Relaxed surfaces of MgDy4S7 (C2/m)

Miller indices refer to the conventional cell with roughly a = 12.5 Å, b = 3.8 Å, c = 11.3 Å, beta = 105.5°. A slab's termination, or an adsorbate's site, needn't be the most stable one. Unless it was free, the lattice is the bulk crystal's, which may come from another functional.

A (001) slab (4 Dy, 1 Mg and 7 S atoms), relaxed in r2SCAN+rVV10 with the first 4 atoms held:
12
Lattice="3.8023 0 0 -1.9011 6.2499 0 0 0 24.7904" pbc="T T F"
S 0 4.252 10.906
S 0 1.087 12.563
Dy 1.901 3.011 12.904
S 0 4.481 14.287
S 1.901 4.844 7.727
Dy 0 3.26 8.462
S 1.901 1.435 9.14
Dy 1.901 6.106 10.192
Mg 1.901 6.23 15.073
S 1.901 1.684 15.529
Dy 0 3.402 16.627
S 1.901 5.021 17.346

A (31-1) slab (16 Dy, 4 Mg and 28 S atoms), relaxed in r2SCAN+rVV10:
48
Lattice="8.4611 0 0 3.7288 11.1387 0 0 0 25.5434" pbc="T T F"
S 5.101 2.406 7.439
Dy 2.514 2.397 8.236
S 8.594 0.828 8.335
S 8.605 4.129 8.317
Dy 6.001 4.663 8.385
S 3.366 5.389 8.487
Mg 5.883 0.377 8.721
Dy 9.46 6.664 8.848
S 6.8 7.318 8.866
S 7.101 10.99 8.88
S 10.551 9.127 9.239
Dy 4.829 9.734 9.415
Dy 8.249 2.341 10.612
S 2.49 2.679 10.804
S 6.075 4.312 11.027
Dy 3.494 5.065 11.142
S 5.948 0.966 11.192
Mg 3.396 0.417 11.379
S 9.472 6.153 11.417
Dy 6.884 6.972 11.529
S 4.306 7.654 11.707
S 4.456 11.034 11.652
Dy 10.555 9.582 12.028
S 7.875 9.313 12.224
S 8.422 2.871 13.319
Dy 5.742 2.602 13.515
S 3.529 4.53 13.836
S 3.38 1.15 13.891
Dy 9.413 5.212 14.014
S 6.825 6.031 14.127
Mg 0.711 0.628 14.164
S 6.62 0.079 14.352
Dy 4.342 7.118 14.402
S 10.222 7.872 14.517
S 5.346 9.505 14.739
Dy 8.048 9.843 14.931
Dy 3.007 2.449 16.128
S 5.745 3.057 16.304
S 0.735 1.193 16.664
S 9.497 4.866 16.678
Dy 6.837 5.52 16.695
Mg 6.686 0.668 16.822
S 4.47 6.795 17.057
S 3.974 0.217 17.209
Dy 10.296 7.521 17.159
S 7.692 8.055 17.226
Dy 5.322 9.787 17.307
S 11.196 9.778 18.105

A (20-3) slab (24 Dy, 6 Mg and 42 S atoms), relaxed in r2SCAN+rVV10 with the first 26 atoms held:
72
Lattice="7.6045 0 0 1.9011 19.3244 0 0 0 26.1175" pbc="T T F"
S 1.901 16.201 11.262
S 5.703 16.201 11.262
S 3.802 12.994 11.539
S 7.605 12.994 11.539
S 1.901 9.516 11.956
S 5.703 9.516 11.956
S 1.901 5.748 12.495
S 5.703 5.748 12.495
Dy 3.802 7.746 12.782
Dy 7.605 7.746 12.782
Dy 3.802 15.408 13.016
Dy 7.605 15.408 13.016
Mg 3.802 3.982 13.059
Mg 7.605 3.982 13.059
Dy 1.901 11.88 13.102
Dy 5.703 11.88 13.102
Dy 3.802 0.217 13.335
Dy 7.605 0.217 13.335
S 1.901 2.215 13.622
S 5.703 2.215 13.622
S 3.802 17.772 14.162
S 7.605 17.772 14.162
S 1.901 14.294 14.579
S 5.703 14.294 14.579
S 3.802 11.087 14.855
S 7.605 11.087 14.855
S 5.7 2.643 8.137
S 1.894 18.218 8.054
S 5.71 18.217 8.053
S 7.603 14.45 8.277
S 3.807 14.495 8.33
S 7.608 10.847 8.79
S 3.808 10.856 8.787
Dy 1.91 12.919 9.314
Dy 5.699 12.904 9.316
Dy 7.604 16.87 9.324
Dy 3.943 1.115 9.424
Dy 7.452 1.115 9.427
Dy 3.802 16.959 9.37
Mg 1.905 9.34 9.485
Mg 5.711 9.274 9.492
S 3.88 7.245 9.712
S 7.522 7.239 9.714
Dy 5.703 4.958 9.81
Dy 1.901 5.502 9.979
S 3.613 3.529 10.601
S 7.792 3.529 10.601
S 1.898 0.144 11.016
S 5.698 0.055 11.078
S 5.709 7.909 15.04
S 1.905 7.819 15.101
S 3.614 4.435 15.517
S 7.794 4.434 15.516
Dy 1.902 2.462 16.138
Dy 5.704 3.005 16.307
S 3.885 0.724 16.403
S 7.527 0.718 16.405
Mg 3.798 17.948 16.632
Mg 7.597 18.013 16.626
Dy 3.955 6.849 16.69
Dy 7.464 6.849 16.694
Dy 1.901 10.329 16.748
Dy 5.703 10.418 16.794
Dy 3.794 14.369 16.803
Dy 7.609 14.384 16.801
S 1.896 16.432 17.33
S 5.7 16.44 17.327
S 1.896 12.793 17.787
S 5.705 12.838 17.84
S 5.707 5.32 17.98
S 3.81 9.07 18.063
S 7.598 9.071 18.064

A (10-1) slab (24 Dy, 6 Mg and 42 S atoms), relaxed in r2SCAN+rVV10 with the first 28 atoms held:
72
Lattice="7.6045 0 0 0 14.6572 0 0 0 29.5492" pbc="T T F"
S 1.901 3.251 12.406
S 5.703 3.251 12.406
Mg 1.901 10.58 12.406
Mg 5.703 10.58 12.406
S 0 9.005 13.386
S 3.802 9.005 13.386
S 0 0.209 13.46
S 3.802 0.209 13.46
Dy 1.901 6.998 13.597
Dy 5.703 6.998 13.597
Dy 0 2.912 14.301
Dy 3.802 2.912 14.301
S 1.901 11.597 14.717
S 5.703 11.597 14.717
S 0 5.484 14.832
S 3.802 5.484 14.832
Dy 1.901 14.17 15.249
Dy 5.703 14.17 15.249
Dy 0 10.084 15.952
Dy 3.802 10.084 15.952
S 1.901 2.215 16.089
S 5.703 2.215 16.089
S 1.901 8.076 16.164
S 5.703 8.076 16.164
Mg 0 6.502 17.143
Mg 3.802 6.502 17.143
S 0 13.83 17.143
S 3.802 13.83 17.143
S 5.862 12.089 7.627
S 0.027 7.924 7.906
Mg 7.342 13.809 8.2
S 1.807 12.706 8.473
S 1.898 4.371 8.768
S 5.715 4.365 8.766
Dy 0.016 10.479 8.955
Dy 3.872 11.274 9.163
Dy 1.797 6.887 9.568
Dy 5.848 6.88 9.554
S 7.506 0.894 9.83
S 3.845 0.889 9.941
S 5.541 9.436 10.209
S 2.17 9.465 10.164
Dy 0.005 3.563 10.39
Dy 3.805 3.562 10.388
Dy 1.898 14.163 11.09
S 3.819 6.287 11.321
S 7.493 12.165 11.313
S 0.013 6.253 11.396
S 3.857 12.293 11.542
Dy 5.664 14.387 11.474
S 5.649 4.789 18.007
Dy 3.842 2.694 18.075
S 2.013 4.917 18.236
S 1.889 10.829 18.153
S 5.687 10.795 18.228
Dy 0.004 2.918 18.459
Dy 1.896 13.518 19.159
Dy 5.701 13.519 19.161
S 3.965 7.645 19.341
S 7.336 7.616 19.386
S 5.661 1.535 19.608
S 2 1.531 19.719
Dy 0.105 10.195 19.981
Dy 3.658 10.202 19.995
Dy 5.634 5.807 20.386
Dy 1.885 6.603 20.594
S 0.003 12.71 20.781
S 3.791 12.716 20.783
S 0.095 4.375 21.076
Mg 2.163 3.273 21.349
S 1.874 9.158 21.643
S 3.644 4.992 21.922
